Relaxed structures from a DFT study of these cases:
- MoO2Cl2 adsorbed on a full inhibitor layer of butyltrihydroxysilane (bound by Si(nBu)(OH)3 + OH* → SiC4H11O3* + H2O; 3.6 per nm²) on amorphous Al2O3 with 7.2 OH per nm²
- the reaction [C4H10O3Si]H* + MoO2Cl2 → [C4H10O3Si]MoO2Cl* + HCl at a full inhibitor layer of butyltrihydroxysilane (bound by Si(nBu)(OH)3 + OH* → SiC4H11O3* + H2O; 3.6 per nm²) on amorphous Al2O3 with 7.2 OH per nm²
- the reaction O-H* + MoO2Cl2 → O-MoO2Cl* + HCl at a full inhibitor layer of butyltrihydroxysilane (bound by Si(nBu)(OH)3 + OH* → SiC4H11O3* + H2O; 3.6 per nm²) on amorphous Al2O3 with 7.2 OH per nm²
- MoO2Cl2 adsorbed on a full inhibitor layer of butyltrihydroxysilane (bound by Si(nBu)(OH)3 + OH* → SiC4H11O3* + H2O; 3.6 per nm²), less one molecule per cell, on amorphous Al2O3 with 7.2 OH per nm²
- the reaction O-H* + MoO2Cl2 → O-MoO2Cl* + HCl at a full inhibitor layer of butyltrihydroxysilane (bound by Si(nBu)(OH)3 + OH* → SiC4H11O3* + H2O; 3.6 per nm²), less one molecule per cell, on amorphous Al2O3 with 7.2 OH per nm²
- the reaction [C4H10O3Si]H* + MoO2Cl2 → [C4H10O3Si]MoO2Cl* + HCl at a full inhibitor layer of butyltrihydroxysilane (bound by Si(nBu)(OH)3 + OH* → SiC4H11O3* + H2O; 3.6 per nm²), less one molecule per cell, on amorphous Al2O3 with 7.2 OH per nm²

They can include metastable forms and reference structures, such as a clean host or a free molecule. Learned potentials proposed many of the starting structures, and made any amorphous part.

A slab (Al36C12H44O67Si3), relaxed in r2SCAN+rVV10 with the first 52 atoms held:
162
Lattice="10.3634 0 0 -0.0736 10.699 0 0 0 30" pbc="T T F"
H 0.559 4.656 6
H 9.607 0.713 6.199
H 5.632 10.403 6.731
O 0.467 5.129 6.829
O 9.748 10.666 6.761
H 9.216 6.821 7.071
O 5.081 10.394 7.52
H 5.85 3.325 7.611
H 1.074 0.032 7.696
O 8.667 6.339 7.703
O 9.895 2.857 7.856
O 7.309 9.059 7.923
O 7.394 1.112 8.008
O 5.21 2.731 8.013
O 2.407 3.369 8.13
Al 9.449 4.684 8.081
Al 1.776 5.05 8.104
O 2.843 6.349 8.106
Al 8.641 10.293 8.097
O 1.708 0.529 8.281
Al 1.059 2.227 8.485
Al 5.694 1.061 8.626
O 7.882 4.029 8.639
O 9.609 8.793 8.656
Al 8.473 2.212 8.85
Al 5.698 9.097 8.78
Al 8.071 7.672 8.858
O 3.776 9.044 9.201
Al 3.864 3.176 9.336
O 0.419 4.942 9.326
O 9.387 0.712 9.424
Al 3.141 7.388 9.432
O 4.031 1.361 9.509
O 6.329 7.542 9.528
Al 2.936 10.63 9.5
O 5.972 10.427 9.972
Al 6.879 4.149 10.114
O 0.801 2.328 10.245
O 5.134 4.168 10.174
Al 10.305 8.272 10.16
O 1.593 7.613 10.329
O 9.011 7.104 10.36
O 7.605 2.534 10.503
O 2.728 4.054 10.619
Al 0.226 0.58 10.739
O 4.096 6.629 10.674
Al 0.954 4.024 10.781
O 1.936 10.629 10.955
O 7.274 5.504 11.122
Al 5.875 6.843 11.183
O 9.971 9.604 11.252
Al 4.009 4.947 11.604
Al 5.933 10.107 11.637
Al 8.882 5.957 11.73
O 10.051 4.565 11.967
Al 8.025 1.819 12.081
Al 1.97 7.248 12.082
O 9.748 1.333 12.194
O 6.406 8.421 12.186
O 4.402 10.496 12.432
O 6.926 0.544 12.567
O 2.473 5.632 12.578
O 5.227 5.986 12.627
O 4.519 3.569 12.729
O 0.24 7.414 12.671
Al 2.564 10.381 12.721
Al 10.076 9.122 12.902
O 2.723 8.495 13.064
O 2.256 1.472 13.206
O 7.645 3.113 13.198
O 0.872 10.214 13.548
O 8.59 5.943 13.569
Al 0.396 1.193 13.679
Al 3.459 2.596 13.734
Al 6.002 3.307 13.757
Al 9.649 4.396 13.815
Al 7.058 8.458 13.872
Al 5.225 0.218 14.011
O 8.805 8.629 14.006
O 0.254 2.898 14.337
Al 2.275 5.353 14.324
Al 5.112 6.121 14.328
O 5.008 1.9 14.441
O 0.563 5.519 14.547
Al 9.95 7.041 14.496
H 1.176 3.233 14.642
O 6.462 9.93 14.724
O 3.545 10.19 14.715
O 9.318 0.871 14.842
O 2.635 3.72 14.794
O 6.002 4.675 14.883
O 3.476 6.587 14.89
O 6.473 7.129 14.867
Al 2.795 8.363 14.943
O 0.962 8.088 15.226
Al 7.573 5.562 15.278
O 8.691 4.126 15.375
H 3.282 0.004 15.476
Al 7.934 0.019 15.546
Al 9.098 2.453 15.742
H 0.635 8.753 15.851
O 8.975 6.727 16.006
O 7.436 1.694 16.099
H 2.45 2.311 16.088
O 2.145 1.403 16.271
H 5.92 7.657 16.551
H 6.77 1.922 16.749
O 3.112 8.669 16.677
O 8.042 9.745 16.948
O 10.118 2.251 17.157
O 7.296 5.518 17.239
H 4.792 3.795 17.312
O 5.462 7.516 17.402
H 8.885 9.817 17.409
O 0.532 10.362 17.378
Si 1.005 1.281 17.478
H 1.311 9.797 17.518
H 2.307 3.77 17.574
H 10.011 4.263 17.646
H 6.524 6.031 17.563
Si 8.822 6.226 17.56
H 6.145 10.007 17.606
O 5.18 10.132 17.576
H 4.172 5.402 17.664
Si 4.344 8.713 17.713
C 4.292 4.399 18.075
O 9.889 5.126 18.067
H 3.793 1.795 18.403
C 2.958 3.78 18.459
H 7.925 8.21 18.596
H 4.96 4.465 18.94
C 8.649 7.457 18.913
H 1.662 7.967 18.868
C 3.108 2.375 19.031
H 2.699 6.578 18.972
C 1.768 1.637 19.14
H 9.6 7.982 19.071
H 2.43 4.409 19.184
C 3.688 8.446 19.43
C 2.463 7.524 19.47
H 1.902 0.687 19.669
H 1.061 2.221 19.74
H 3.441 9.42 19.871
H 3.583 2.444 20.016
H 4.5 8.043 20.046
H 7.25 6.253 20.05
C 8.187 6.8 20.221
H 8.917 6.051 20.547
H 1.017 6.621 20.763
C 1.927 7.223 20.867
H 7.242 8.567 20.991
H 3.278 5.573 21.261
C 7.962 7.815 21.335
H 1.627 8.16 21.352
H 8.898 8.352 21.521
C 2.921 6.482 21.754
H 3.793 7.097 21.983
H 6.516 6.652 22.457
C 7.465 7.17 22.621
H 2.468 6.19 22.703
H 8.182 6.432 22.99
H 7.31 7.908 23.41

A slab (Al36C12H44O67Si3), relaxed in r2SCAN+rVV10 with the first 52 atoms held:
162
Lattice="10.3634 0 0 -0.0736 10.699 0 0 0 30" pbc="T T F"
H 0.559 4.656 6
H 9.607 0.713 6.199
H 5.632 10.403 6.731
O 0.467 5.129 6.829
O 9.748 10.666 6.761
H 9.216 6.821 7.071
O 5.081 10.394 7.52
H 5.85 3.325 7.611
H 1.074 0.032 7.696
O 8.667 6.339 7.703
O 9.895 2.857 7.856
O 7.309 9.059 7.923
O 7.394 1.112 8.008
O 5.21 2.731 8.013
O 2.407 3.369 8.13
Al 9.449 4.684 8.081
Al 1.776 5.05 8.104
O 2.843 6.349 8.106
Al 8.641 10.293 8.097
O 1.708 0.529 8.281
Al 1.059 2.227 8.485
Al 5.694 1.061 8.626
O 7.882 4.029 8.639
O 9.609 8.793 8.656
Al 8.473 2.212 8.85
Al 5.698 9.097 8.78
Al 8.071 7.672 8.858
O 3.776 9.044 9.201
Al 3.864 3.176 9.336
O 0.419 4.942 9.326
O 9.387 0.712 9.424
Al 3.141 7.388 9.432
O 4.031 1.361 9.509
O 6.329 7.542 9.528
Al 2.936 10.63 9.5
O 5.972 10.427 9.972
Al 6.879 4.149 10.114
O 0.801 2.328 10.245
O 5.134 4.168 10.174
Al 10.305 8.272 10.16
O 1.593 7.613 10.329
O 9.011 7.104 10.36
O 7.605 2.534 10.503
O 2.728 4.054 10.619
Al 0.226 0.58 10.739
O 4.096 6.629 10.674
Al 0.954 4.024 10.781
O 1.936 10.629 10.955
O 7.274 5.504 11.122
Al 5.875 6.843 11.183
O 9.971 9.604 11.252
Al 4.009 4.947 11.604
Al 8.877 5.953 11.723
Al 5.947 10.125 11.652
O 10.044 4.563 11.96
Al 8.056 1.816 12.069
Al 1.98 7.25 12.082
O 9.777 1.339 12.204
O 6.39 8.417 12.178
O 7.028 0.502 12.536
O 4.414 10.511 12.478
O 2.461 5.622 12.562
O 5.227 5.965 12.617
O 4.526 3.552 12.722
O 0.26 7.437 12.696
Al 2.555 10.37 12.724
Al 10.058 9.134 12.902
O 2.754 8.487 13.067
O 2.256 1.46 13.219
O 7.666 3.104 13.201
O 8.602 5.96 13.557
O 0.869 10.204 13.551
Al 0.403 1.186 13.7
Al 3.463 2.588 13.725
Al 6.013 3.299 13.748
Al 9.623 4.402 13.809
Al 7.045 8.451 13.859
O 8.794 8.65 14.016
Al 5.134 0.182 14.102
O 0.224 2.9 14.34
Al 2.269 5.325 14.304
Al 5.124 6.104 14.319
O 5.008 1.892 14.457
O 0.561 5.505 14.539
Al 9.976 7.043 14.491
H 1.145 3.237 14.642
O 6.426 9.923 14.713
O 2.619 3.692 14.784
O 6.484 7.108 14.824
O 3.462 10.189 14.755
O 9.336 0.863 14.885
O 6.006 4.657 14.886
O 3.48 6.535 14.857
Al 2.842 8.309 14.943
Al 7.559 5.605 15.278
O 1.02 8.063 15.259
O 8.661 4.156 15.378
H 3.157 0.007 15.495
Al 7.91 0.018 15.505
Al 9.069 2.478 15.723
H 2.363 2.258 16.039
O 9.012 6.747 16.004
H 0.722 8.656 15.962
O 7.418 1.694 16.067
O 2.011 1.375 16.266
H 6.618 2.034 16.473
O 3.326 8.499 16.643
O 7.979 9.738 16.923
O 10.057 2.366 17.174
O 7.245 5.68 17.244
H 4.589 4.499 17.28
H 6.618 8.504 17.268
H 2.12 4.055 17.372
H 8.811 9.854 17.4
O 4.953 10.461 17.407
Si 0.938 1.409 17.539
H 6.564 6.368 17.46
H 3.667 5.975 17.566
Si 8.833 6.239 17.551
O 5.853 7.987 17.604
O 0.351 10.524 17.639
H 9.892 4.181 17.653
Si 4.46 8.894 17.691
H 5.857 10.62 17.705
C 3.937 5.008 17.996
O 9.793 5.055 18.065
H 0.962 9.95 18.111
H 3.751 2.291 18.206
C 2.702 4.172 18.296
H 8.293 8.356 18.684
C 3.048 2.804 18.873
H 4.522 5.188 18.904
C 8.888 7.476 18.919
H 2.037 4.702 18.985
H 9.93 7.812 19.018
C 1.823 1.903 19.099
C 3.803 8.727 19.421
H 2.877 9.312 19.496
H 2.139 0.989 19.618
H 3.511 7.683 19.588
H 1.109 2.396 19.768
H 3.579 2.946 19.822
H 7.365 6.571 20.155
C 8.411 6.888 20.254
H 5.736 8.625 20.355
H 5.039 10.234 20.35
H 8.984 5.988 20.497
C 4.798 9.173 20.496
H 7.987 8.806 21.128
C 8.517 7.887 21.402
H 9.568 8.17 21.533
H 2.215 9.485 21.683
C 4.316 8.97 21.932
H 3.323 0.152 22.101
H 4.113 7.905 22.092
C 3.078 9.786 22.281
H 6.901 7.082 22.599
H 5.128 9.235 22.617
C 7.958 7.339 22.707
H 8.488 6.434 23.012
H 2.806 9.665 23.33
H 8.042 8.065 23.518

A slab (Al36C12Cl2H44MoO69Si3), relaxed in r2SCAN+rVV10 with the first 52 atoms held:
167
Lattice="10.3634 0 0 -0.0736 10.699 0 0 0 30" pbc="T T F"
H 0.559 4.656 6
H 9.607 0.713 6.199
H 5.632 10.403 6.731
O 0.467 5.129 6.829
O 9.748 10.666 6.761
H 9.216 6.821 7.071
O 5.081 10.394 7.52
H 5.85 3.325 7.611
H 1.074 0.032 7.696
O 8.667 6.339 7.703
O 9.895 2.857 7.856
O 7.309 9.059 7.923
O 7.394 1.112 8.008
O 5.21 2.731 8.013
O 2.407 3.369 8.13
Al 9.449 4.684 8.081
Al 1.776 5.05 8.104
O 2.843 6.349 8.106
Al 8.641 10.293 8.097
O 1.708 0.529 8.281
Al 1.059 2.227 8.485
Al 5.694 1.061 8.626
O 7.882 4.029 8.639
O 9.609 8.793 8.656
Al 8.473 2.212 8.85
Al 5.698 9.097 8.78
Al 8.071 7.672 8.858
O 3.776 9.044 9.201
Al 3.864 3.176 9.336
O 0.419 4.942 9.326
O 9.387 0.712 9.424
Al 3.141 7.388 9.432
O 4.031 1.361 9.509
O 6.329 7.542 9.528
Al 2.936 10.63 9.5
O 5.972 10.427 9.972
Al 6.879 4.149 10.114
O 0.801 2.328 10.245
O 5.134 4.168 10.174
Al 10.305 8.272 10.16
O 1.593 7.613 10.329
O 9.011 7.104 10.36
O 7.605 2.534 10.503
O 2.728 4.054 10.619
Al 0.226 0.58 10.739
O 4.096 6.629 10.674
Al 0.954 4.024 10.781
O 1.936 10.629 10.955
O 7.274 5.504 11.122
Al 5.875 6.843 11.183
O 9.971 9.604 11.252
Al 4.009 4.947 11.604
Al 5.947 10.117 11.647
Al 8.875 5.963 11.727
O 10.046 4.57 11.962
Al 8.054 1.807 12.071
Al 1.966 7.248 12.081
O 9.779 1.337 12.214
O 6.402 8.418 12.188
O 7.019 0.491 12.543
O 4.417 10.497 12.469
O 2.46 5.624 12.559
O 5.228 5.978 12.616
O 4.519 3.561 12.724
O 0.244 7.432 12.689
Al 2.555 10.367 12.719
Al 10.06 9.134 12.91
O 2.737 8.486 13.061
O 2.26 1.46 13.19
O 7.642 3.09 13.19
O 8.589 5.967 13.56
O 0.871 10.205 13.553
Al 0.421 1.185 13.718
Al 3.457 2.584 13.715
Al 6.004 3.295 13.745
Al 9.646 4.417 13.799
Al 7.06 8.474 13.865
O 8.804 8.644 14.043
Al 5.154 0.183 14.084
Al 2.271 5.33 14.303
Al 5.117 6.114 14.314
O 5.001 1.889 14.447
O 0.226 2.904 14.361
O 0.563 5.513 14.531
Al 9.974 7.051 14.515
H 1.172 3.246 14.637
O 6.451 9.941 14.747
O 3.498 10.17 14.744
O 2.592 3.685 14.762
O 9.304 0.882 14.88
O 6.007 4.672 14.856
O 3.48 6.538 14.857
O 6.47 7.14 14.853
Al 2.804 8.309 14.939
O 8.664 4.149 15.334
Al 7.562 5.585 15.252
O 0.992 8.067 15.251
H 3.117 10.653 15.501
Al 7.88 0.085 15.569
Al 9.093 2.499 15.685
O 1.816 1.303 16.042
H 2.233 2.183 15.995
O 9.015 6.692 16.024
H 0.771 8.633 16.014
O 7.422 1.772 16.107
H 5.986 7.731 16.594
O 3.198 8.514 16.641
H 6.709 2.095 16.664
H 4.578 3.964 16.956
O 8.052 9.934 17.065
O 10.011 2.234 17.248
O 7.234 5.568 17.187
H 9.752 10.011 17.223
O 0.348 10.231 17.231
Si 0.883 1.081 17.404
H 2.111 3.732 17.412
H 3.863 5.483 17.493
H 6.485 6.121 17.522
Si 8.796 6.13 17.548
O 5.59 7.59 17.473
O 5.045 10.169 17.553
Si 4.344 8.674 17.738
H 6.005 10.118 17.654
H 3.774 1.792 17.836
C 4.093 4.462 17.802
O 9.642 4.785 17.943
H 8.101 10.48 17.868
C 2.847 3.702 18.228
H 8.274 8.243 18.486
C 3.17 2.265 18.619
H 4.819 4.507 18.619
H 2.123 7.111 18.764
C 1.927 1.41 18.898
C 8.805 7.376 18.888
Mo 9.2 3.249 18.999
H 2.365 4.206 19.074
H 9.83 7.706 19.093
O 7.55 3.517 19.158
H 2.221 0.422 19.268
H 3.801 2.279 19.514
C 3.693 8.435 19.451
Cl 8.972 0.914 19.62
C 2.76 7.231 19.649
H 1.353 1.847 19.72
H 3.358 6.317 19.721
H 3.146 9.355 19.694
H 7.156 6.43 19.947
C 8.121 6.9 20.179
H 4.529 8.407 20.159
O 9.947 3.67 20.464
H 7.293 8.826 20.636
H 8.724 6.128 20.669
H 1.233 8.224 20.79
H 1.207 6.472 20.924
C 1.875 7.34 20.89
C 7.877 8.052 21.148
H 8.836 8.517 21.401
H 1.142 3.684 21.482
Cl 2.318 3.615 22.026
H 6.183 7.171 22.175
C 2.661 7.423 22.191
H 3.272 8.327 22.232
H 3.323 6.561 22.296
C 7.156 7.609 22.412
H 7.734 6.854 22.95
H 1.996 7.436 23.055
H 6.988 8.447 23.09

A slab (Al36C12ClH43MoO69Si3), relaxed in r2SCAN+rVV10 with the first 52 atoms held:
165
Lattice="10.3634 0 0 -0.0736 10.699 0 0 0 30" pbc="T T F"
H 0.559 4.656 6
H 9.607 0.713 6.199
H 5.632 10.403 6.731
O 0.467 5.129 6.829
O 9.748 10.666 6.761
H 9.216 6.821 7.071
O 5.081 10.394 7.52
H 5.85 3.325 7.611
H 1.074 0.032 7.696
O 8.667 6.339 7.703
O 9.895 2.857 7.856
O 7.309 9.059 7.923
O 7.394 1.112 8.008
O 5.21 2.731 8.013
O 2.407 3.369 8.13
Al 9.449 4.684 8.081
Al 1.776 5.05 8.104
O 2.843 6.349 8.106
Al 8.641 10.293 8.097
O 1.708 0.529 8.281
Al 1.059 2.227 8.485
Al 5.694 1.061 8.626
O 7.882 4.029 8.639
O 9.609 8.793 8.656
Al 8.473 2.212 8.85
Al 5.698 9.097 8.78
Al 8.071 7.672 8.858
O 3.776 9.044 9.201
Al 3.864 3.176 9.336
O 0.419 4.942 9.326
O 9.387 0.712 9.424
Al 3.141 7.388 9.432
O 4.031 1.361 9.509
O 6.329 7.542 9.528
Al 2.936 10.63 9.5
O 5.972 10.427 9.972
Al 6.879 4.149 10.114
O 0.801 2.328 10.245
O 5.134 4.168 10.174
Al 10.305 8.272 10.16
O 1.593 7.613 10.329
O 9.011 7.104 10.36
O 7.605 2.534 10.503
O 2.728 4.054 10.619
Al 0.226 0.58 10.739
O 4.096 6.629 10.674
Al 0.954 4.024 10.781
O 1.936 10.629 10.955
O 7.274 5.504 11.122
Al 5.875 6.843 11.183
O 9.971 9.604 11.252
Al 4.009 4.947 11.604
Al 5.931 10.104 11.635
Al 8.883 5.961 11.73
O 10.047 4.558 11.965
Al 8.027 1.813 12.077
Al 1.969 7.247 12.08
O 9.752 1.328 12.213
O 6.409 8.424 12.19
O 4.402 10.494 12.437
O 6.924 0.54 12.563
O 2.476 5.633 12.574
O 5.223 5.989 12.624
O 4.513 3.562 12.719
O 0.238 7.403 12.662
Al 2.564 10.376 12.716
Al 10.081 9.11 12.904
O 2.718 8.496 13.065
O 2.256 1.464 13.208
O 7.638 3.108 13.184
O 8.587 5.943 13.566
O 0.874 10.205 13.554
Al 0.407 1.182 13.703
Al 3.462 2.588 13.73
Al 5.998 3.311 13.744
Al 9.639 4.391 13.806
Al 7.07 8.473 13.875
Al 5.245 0.22 14.009
O 8.818 8.611 14.02
Al 2.275 5.354 14.318
Al 5.111 6.138 14.324
O 5.014 1.901 14.439
O 0.246 2.892 14.372
O 0.562 5.504 14.532
Al 9.946 7.023 14.506
H 1.18 3.241 14.644
O 6.491 9.95 14.732
O 3.58 10.166 14.729
O 2.624 3.715 14.777
O 9.339 0.865 14.901
O 5.989 4.682 14.858
O 3.471 6.594 14.888
O 6.48 7.139 14.855
Al 2.784 8.36 14.948
O 0.953 8.072 15.222
O 8.66 4.112 15.34
Al 7.557 5.563 15.26
H 3.277 10.657 15.514
Al 7.932 0.035 15.609
Al 9.126 2.473 15.734
H 0.62 8.716 15.867
H 2.358 2.347 16.047
O 9.013 6.65 16.035
O 2.02 1.44 16.176
O 7.481 1.719 16.175
H 5.946 7.763 16.586
O 3.057 8.673 16.696
H 6.824 1.985 16.825
O 7.966 9.731 16.994
H 4.671 4.001 17.06
O 7.205 5.556 17.183
O 10.088 2.222 17.268
O 0.605 10.305 17.342
O 5.445 7.572 17.399
H 1.405 9.75 17.417
Si 1.039 1.209 17.489
H 2.201 3.808 17.518
H 3.954 5.549 17.498
H 6.448 6.095 17.507
O 5.097 10.178 17.532
Si 8.775 6.096 17.562
H 8.665 9.932 17.626
H 6.064 10.085 17.609
Si 4.305 8.742 17.722
C 4.183 4.55 17.87
O 9.599 4.748 17.97
H 3.869 1.892 18.07
C 2.936 3.821 18.336
H 8.126 8.163 18.52
H 4.908 4.643 18.684
C 3.241 2.405 18.807
H 1.938 7.409 18.782
C 8.734 7.341 18.907
Mo 9.152 3.204 19.045
C 1.962 1.599 19.056
O 7.48 3.408 19.103
H 2.442 4.369 19.146
H 9.734 7.751 19.094
C 3.671 8.516 19.448
H 2.189 0.637 19.53
H 3.172 6.421 19.526
Cl 9.082 0.887 19.633
C 2.653 7.38 19.613
H 3.835 2.454 19.724
H 3.209 9.468 19.742
H 1.339 2.119 19.79
H 7.166 6.303 19.992
H 4.519 8.388 20.131
C 8.111 6.817 20.209
O 9.784 3.712 20.522
H 8.76 6.068 20.674
H 7.216 8.704 20.71
H 1.123 6.621 20.914
C 1.886 7.408 20.934
H 1.347 8.361 21.014
C 7.837 7.944 21.2
H 8.781 8.442 21.446
H 3.329 6.275 22.084
H 6.196 6.98 22.236
C 2.777 7.216 22.154
H 3.506 8.023 22.252
C 7.155 7.45 22.467
H 7.77 6.706 22.978
H 2.191 7.189 23.074
H 6.967 8.266 23.165
